Relaxed surfaces of TaCu2Pd6 (P-31m)

Miller indices refer to the conventional cell with roughly a = 4.7 Å, c = 6.7 Å. A slab's termination, or an adsorbate's site, needn't be the most stable one. Unless it was free, the lattice is the bulk crystal's, which may come from another functional.

A (0001) slab (4 Cu, 12 Pd and 2 Ta atoms), relaxed in RPBE:
18
Lattice="4.9213 0 0 -2.4606 4.2619 0 0 0 25.6544" pbc="T T F"
Pd 3.286 0 7.478
Pd 0.817 1.416 7.478
Pd -1.643 2.846 7.478
Ta 0 0 9.545
Cu 2.461 1.421 9.543
Cu 0 2.841 9.543
Pd 1.626 0 11.622
Pd -0.813 1.408 11.622
Pd 1.647 2.854 11.622
Pd 3.295 0 14.032
Pd 0.813 1.408 14.032
Pd -1.647 2.854 14.032
Ta 0 0 16.109
Cu 2.461 1.421 16.112
Cu 0 2.841 16.112
Pd 1.635 0 18.176
Pd -0.817 1.416 18.176
Pd 1.643 2.846 18.176

A (0001) slab with O added as an adsorbate (12 Cu, 1 O, 36 Pd and 6 Ta atoms), relaxed in RPBE with the first 27 atoms held:
55
Lattice="0 8.5239 0 -7.3819 4.2619 0 0 0 25.6544" pbc="T T F"
Pd -1.643 2.846 6.228
Pd -4.096 4.262 6.228
Pd -6.564 5.678 6.228
Pd -1.643 5.678 6.228
Pd -4.104 7.108 6.228
Pd -6.556 8.524 6.228
Pd -1.635 8.524 6.228
Pd -4.104 9.94 6.228
Pd -6.564 11.37 6.228
Ta 0 0 8.295
Cu -2.461 1.421 8.293
Cu -4.921 2.841 8.293
Cu 0 2.841 8.293
Ta -2.461 4.262 8.295
Cu -4.921 5.683 8.293
Cu 0 5.683 8.293
Cu -2.461 7.103 8.293
Ta -4.921 8.524 8.295
Pd -0.813 1.408 10.372
Pd -3.274 2.854 10.372
Pd -5.756 4.262 10.372
Pd -0.834 4.262 10.372
Pd -3.274 5.67 10.372
Pd -5.734 7.115 10.372
Pd -0.813 7.115 10.372
Pd -3.295 8.524 10.372
Pd -5.734 9.932 10.372
Pd -1.646 2.855 12.786
Pd -4.079 4.268 12.773
Pd -6.567 5.661 12.773
Pd -1.655 5.672 12.786
Pd -4.117 7.119 12.773
Pd -6.545 8.517 12.786
Pd -1.626 8.522 12.786
Pd -4.11 9.933 12.786
Pd -6.564 11.383 12.786
Cu -2.461 1.421 14.845
Cu -4.921 5.683 14.848
Cu 0 5.683 14.845
Cu -4.902 2.873 14.861
Ta -2.441 4.247 14.889
Cu -7.364 7.071 14.861
Cu -2.498 7.104 14.861
Ta -4.918 8.548 14.889
Ta -0.023 8.515 14.889
Pd -5.75 4.276 16.912
Pd -0.821 4.274 16.928
Pd -3.289 5.668 16.912
Pd -5.724 7.104 16.912
Pd -0.809 7.098 16.928
Pd -5.752 9.938 16.928
Pd -0.809 1.475 16.983
Pd -3.334 2.824 16.983
Pd -3.239 8.486 16.983
O -2.461 1.421 18.259

A (0001) slab with O added as an adsorbate (12 Cu, 1 O, 36 Pd and 6 Ta atoms), relaxed in RPBE with the first 27 atoms held:
55
Lattice="0 8.5239 0 -7.3819 4.2619 0 0 0 25.6544" pbc="T T F"
Pd -1.643 2.846 6.228
Pd -4.096 4.262 6.228
Pd -6.564 5.678 6.228
Pd -1.643 5.678 6.228
Pd -4.104 7.108 6.228
Pd -6.556 8.524 6.228
Pd -1.635 8.524 6.228
Pd -4.104 9.94 6.228
Pd -6.564 11.37 6.228
Ta 0 0 8.295
Cu -2.461 1.421 8.293
Cu -4.921 2.841 8.293
Cu 0 2.841 8.293
Ta -2.461 4.262 8.295
Cu -4.921 5.683 8.293
Cu 0 5.683 8.293
Cu -2.461 7.103 8.293
Ta -4.921 8.524 8.295
Pd -0.813 1.408 10.372
Pd -3.274 2.854 10.372
Pd -5.756 4.262 10.372
Pd -0.834 4.262 10.372
Pd -3.274 5.67 10.372
Pd -5.734 7.115 10.372
Pd -0.813 7.115 10.372
Pd -3.295 8.524 10.372
Pd -5.734 9.932 10.372
Pd -1.652 2.862 12.788
Pd -4.093 4.265 12.77
Pd -6.577 5.667 12.788
Pd -1.647 5.677 12.77
Pd -4.109 7.116 12.774
Pd -6.544 8.51 12.783
Pd -1.619 8.529 12.788
Pd -4.097 9.922 12.783
Pd -6.555 11.353 12.801
Cu -4.926 5.694 14.848
Cu -2.468 7.113 14.848
Cu -2.437 1.439 14.884
Cu -4.848 2.827 14.875
Cu -0.028 2.831 14.884
Ta -2.482 4.3 14.854
Cu -0.025 5.612 14.875
Ta -4.924 8.528 14.876
Ta -7.358 12.744 14.879
Pd -5.725 4.244 16.894
Pd -3.299 5.714 16.918
Pd -5.738 7.108 16.925
Pd -0.813 7.08 16.894
Pd -3.287 8.523 16.925
Pd -5.741 9.943 16.925
Pd -0.8 1.386 16.99
Pd -3.256 2.87 17.012
Pd -0.857 4.255 17.012
O -1.632 2.826 18.317

A (0001) slab with OH added as an adsorbate (12 Cu, 1 H, 1 O, 36 Pd and 6 Ta atoms), relaxed in RPBE with the first 27 atoms held:
56
Lattice="0 8.5239 0 -7.3819 4.2619 0 0 0 25.6544" pbc="T T F"
Pd -1.643 2.846 6.228
Pd -4.096 4.262 6.228
Pd -6.564 5.678 6.228
Pd -1.643 5.678 6.228
Pd -4.104 7.108 6.228
Pd -6.556 8.524 6.228
Pd -1.635 8.524 6.228
Pd -4.104 9.94 6.228
Pd -6.564 11.37 6.228
Ta 0 0 8.295
Cu -2.461 1.421 8.293
Cu -4.921 2.841 8.293
Cu 0 2.841 8.293
Ta -2.461 4.262 8.295
Cu -4.921 5.683 8.293
Cu 0 5.683 8.293
Cu -2.461 7.103 8.293
Ta -4.921 8.524 8.295
Pd -0.813 1.408 10.372
Pd -3.274 2.854 10.372
Pd -5.756 4.262 10.372
Pd -0.834 4.262 10.372
Pd -3.274 5.67 10.372
Pd -5.734 7.115 10.372
Pd -0.813 7.115 10.372
Pd -3.295 8.524 10.372
Pd -5.734 9.932 10.372
Pd -1.651 2.859 12.776
Pd -4.086 4.263 12.769
Pd -6.571 5.677 12.781
Pd -1.649 5.67 12.769
Pd -4.1 7.101 12.81
Pd -6.547 8.53 12.784
Pd -1.63 8.529 12.781
Pd -4.113 9.935 12.784
Pd -6.574 11.386 12.781
Cu -2.47 1.431 14.848
Cu -0.005 2.855 14.848
Ta -0.006 0.01 14.879
Cu -4.938 2.866 14.859
Ta -2.469 4.277 14.864
Cu -4.948 5.627 14.888
Cu -0.013 5.71 14.859
Cu -2.399 7.099 14.888
Ta -4.915 8.513 14.874
Pd -0.847 1.466 16.911
Pd -3.293 2.855 16.914
Pd -0.826 4.279 16.914
Pd -3.283 5.686 16.931
Pd -5.745 7.1 16.919
Pd -3.276 8.526 16.919
Pd -5.728 9.921 16.895
Pd -5.793 4.262 16.993
Pd -0.794 7.148 16.993
O -6.767 11.722 18.729
H -7.147 12.379 19.337

A (0001) slab with OH added as an adsorbate (12 Cu, 1 H, 1 O, 36 Pd and 6 Ta atoms), relaxed in RPBE with the first 27 atoms held:
56
Lattice="0 8.5239 0 -7.3819 4.2619 0 0 0 25.6544" pbc="T T F"
Pd -1.643 2.846 6.228
Pd -4.096 4.262 6.228
Pd -6.564 5.678 6.228
Pd -1.643 5.678 6.228
Pd -4.104 7.108 6.228
Pd -6.556 8.524 6.228
Pd -1.635 8.524 6.228
Pd -4.104 9.94 6.228
Pd -6.564 11.37 6.228
Ta 0 0 8.295
Cu -2.461 1.421 8.293
Cu -4.921 2.841 8.293
Cu 0 2.841 8.293
Ta -2.461 4.262 8.295
Cu -4.921 5.683 8.293
Cu 0 5.683 8.293
Cu -2.461 7.103 8.293
Ta -4.921 8.524 8.295
Pd -0.813 1.408 10.372
Pd -3.274 2.854 10.372
Pd -5.756 4.262 10.372
Pd -0.834 4.262 10.372
Pd -3.274 5.67 10.372
Pd -5.734 7.115 10.372
Pd -0.813 7.115 10.372
Pd -3.295 8.524 10.372
Pd -5.734 9.932 10.372
Pd -1.648 2.858 12.78
Pd -4.085 4.266 12.778
Pd -6.566 5.667 12.778
Pd -1.651 5.677 12.784
Pd -4.113 7.115 12.778
Pd -6.551 8.517 12.784
Pd -1.622 8.522 12.78
Pd -4.111 9.929 12.78
Pd -6.561 11.378 12.784
Cu -2.46 1.421 14.842
Cu 0 5.683 14.843
Ta -0.002 0.007 14.885
Cu 0 2.819 14.861
Cu -4.901 2.852 14.861
Ta -2.465 4.257 14.885
Cu -4.921 5.683 14.856
Cu -2.48 7.115 14.861
Ta -4.914 8.522 14.885
Pd -0.816 1.436 16.932
Pd -3.295 2.838 16.931
Pd -5.736 4.262 16.925
Pd -0.814 4.275 16.919
Pd -3.282 5.687 16.925
Pd -5.743 7.1 16.926
Pd -0.811 7.092 16.919
Pd -3.268 8.514 16.931
Pd -5.755 9.943 16.919
O -2.461 9.94 18.568
H -2.464 9.929 19.541

A (0001) slab with OH added as an adsorbate (12 Cu, 1 H, 1 O, 36 Pd and 6 Ta atoms), relaxed in RPBE with the first 27 atoms held:
56
Lattice="0 8.5239 0 -7.3819 4.2619 0 0 0 25.6544" pbc="T T F"
Pd -1.643 2.846 6.228
Pd -4.096 4.262 6.228
Pd -6.564 5.678 6.228
Pd -1.643 5.678 6.228
Pd -4.104 7.108 6.228
Pd -6.556 8.524 6.228
Pd -1.635 8.524 6.228
Pd -4.104 9.94 6.228
Pd -6.564 11.37 6.228
Ta 0 0 8.295
Cu -2.461 1.421 8.293
Cu -4.921 2.841 8.293
Cu 0 2.841 8.293
Ta -2.461 4.262 8.295
Cu -4.921 5.683 8.293
Cu 0 5.683 8.293
Cu -2.461 7.103 8.293
Ta -4.921 8.524 8.295
Pd -0.813 1.408 10.372
Pd -3.274 2.854 10.372
Pd -5.756 4.262 10.372
Pd -0.834 4.262 10.372
Pd -3.274 5.67 10.372
Pd -5.734 7.115 10.372
Pd -0.813 7.115 10.372
Pd -3.295 8.524 10.372
Pd -5.734 9.932 10.372
Pd -1.655 2.854 12.776
Pd -4.089 4.262 12.763
Pd -6.579 5.67 12.783
Pd -1.655 5.67 12.776
Pd -4.117 7.109 12.789
Pd -6.555 8.524 12.779
Pd -1.628 8.524 12.787
Pd -4.117 9.938 12.789
Pd -6.579 11.377 12.783
Cu -2.465 1.428 14.855
Cu -0.007 2.843 14.851
Cu -4.944 2.876 14.869
Ta -7.366 4.262 14.903
Ta -2.481 4.262 14.864
Cu -4.944 5.648 14.869
Cu -0.007 5.681 14.851
Cu -2.465 7.096 14.855
Ta -4.926 8.524 14.869
Pd -0.832 1.426 16.927
Pd -3.273 2.839 16.929
Pd -0.821 4.262 16.916
Pd -3.273 5.685 16.929
Pd -5.741 7.107 16.921
Pd -0.832 7.097 16.927
Pd -3.28 8.524 16.92
Pd -5.741 9.941 16.921
Pd -5.751 4.262 16.977
O -5.815 4.262 19.024
H -6.724 4.262 19.371
